Relaxed crystal structures

MgPdF6 (R-3), relaxed in PBEsol:
{"group": "R-3", "cell": {"a": 5.011, "c": 13.513}, "sites": [["Mg", "3a", 0, 0, 0], ["Pd", "3b", 0, 0, 0.5], ["F", "18f", 0.0105, 0.3693, 0.2488]]}
